Relaxed structures: Si0.5Ge0.5/Si0.625Ge0.375 on Si0.625Ge0.375(001)

Each layer is strained to the substrate's lattice, and an alloy is one quasirandom cell.

A superlattice of the two layers (Ge38Si58), relaxed in r2SCAN:
96
Lattice="7.798 0 0 0 7.798 0 0 0 33.1404" pbc="T T T"
Ge 0.01 0.007 0.716
Ge 3.887 0.005 0.69
Si 0.004 3.891 0.692
Si 3.895 3.893 0.669
Si 1.958 3.914 2.03
Si 5.839 3.875 2.021
Si 5.838 0.024 2.082
Si 1.959 7.782 2.103
Ge 1.976 1.968 3.439
Si 5.821 1.966 3.413
Si 1.976 5.829 3.416
Ge 5.823 5.832 3.42
Si 3.932 1.981 4.814
Ge 7.761 1.982 4.824
Ge 0.033 5.816 4.82
Si 3.871 5.817 4.809
Si 3.901 3.9 6.174
Si 7.797 3.9 6.234
Ge -0.001 7.797 6.237
Ge 3.9 7.797 6.172
Ge 1.967 3.868 7.591
Ge 5.832 3.931 7.592
Ge 1.969 0.031 7.653
Ge 5.829 7.766 7.655
Si 1.983 1.97 9.042
Ge 5.818 1.969 9.041
Ge 1.981 5.83 9.041
Si 5.816 5.828 9.041
Ge 0.032 1.984 10.427
Si 3.873 1.983 10.431
Si 3.929 5.815 10.43
Ge 7.765 5.814 10.426
Si 3.9 3.9 11.807
Ge 3.903 7.797 11.791
Ge 7.795 7.797 11.842
Si 0 3.9 11.853
Si 5.836 0.03 13.21
Si 1.961 3.932 13.17
Si 5.838 3.87 13.173
Si 1.963 7.765 13.194
Ge 1.976 1.95 14.532
Si 5.825 1.958 14.561
Si 1.975 5.847 14.555
Ge 5.824 5.841 14.554
Si 3.913 1.951 15.926
Si 3.873 5.849 15.937
Ge 7.784 1.95 15.954
Ge 0.03 5.849 15.965
Ge 3.897 0.006 17.327
Si 0.031 3.894 17.344
Ge 3.867 3.894 17.316
Si 0.003 0.006 17.354
Si 1.925 0.009 18.714
Si 5.873 0.019 18.704
Si 1.925 3.889 18.73
Ge 5.874 3.879 18.708
Si 1.936 1.941 20.079
Si 5.862 1.923 20.088
Si 1.937 5.856 20.055
Ge 5.86 5.876 20.105
Si 3.898 1.938 21.398
Si 3.858 5.857 21.417
Si 0.001 1.939 21.455
Si 0.041 5.856 21.465
Ge 3.89 0.002 22.813
Si 0.028 3.901 22.79
Ge 3.867 3.894 22.782
Si 0.007 7.794 22.818
Si 1.922 0.023 24.183
Si 1.922 3.875 24.183
Ge 5.875 3.932 24.179
Si 5.874 7.767 24.18
Si 1.931 1.944 25.531
Ge 5.866 1.922 25.559
Ge 1.959 5.854 25.554
Si 5.84 5.876 25.583
Ge 3.86 1.939 26.927
Si 3.916 5.861 26.935
Ge 0.041 1.94 26.992
Ge 7.779 5.86 26.998
Ge 3.869 3.924 28.33
Si 0.011 0.004 28.403
Si 0.029 3.897 28.363
Ge 3.89 7.775 28.373
Si 5.87 0.028 29.739
Si 1.928 3.911 29.743
Ge 5.871 3.869 29.723
Si 1.928 7.786 29.769
Si 5.852 1.931 31.125
Si 1.945 1.958 31.087
Si 1.939 5.84 31.118
Ge 5.859 5.868 31.118
Si 3.886 1.969 32.441
Si 0.011 1.968 32.458
Si 0.022 5.829 32.493
Si 3.877 5.828 32.465
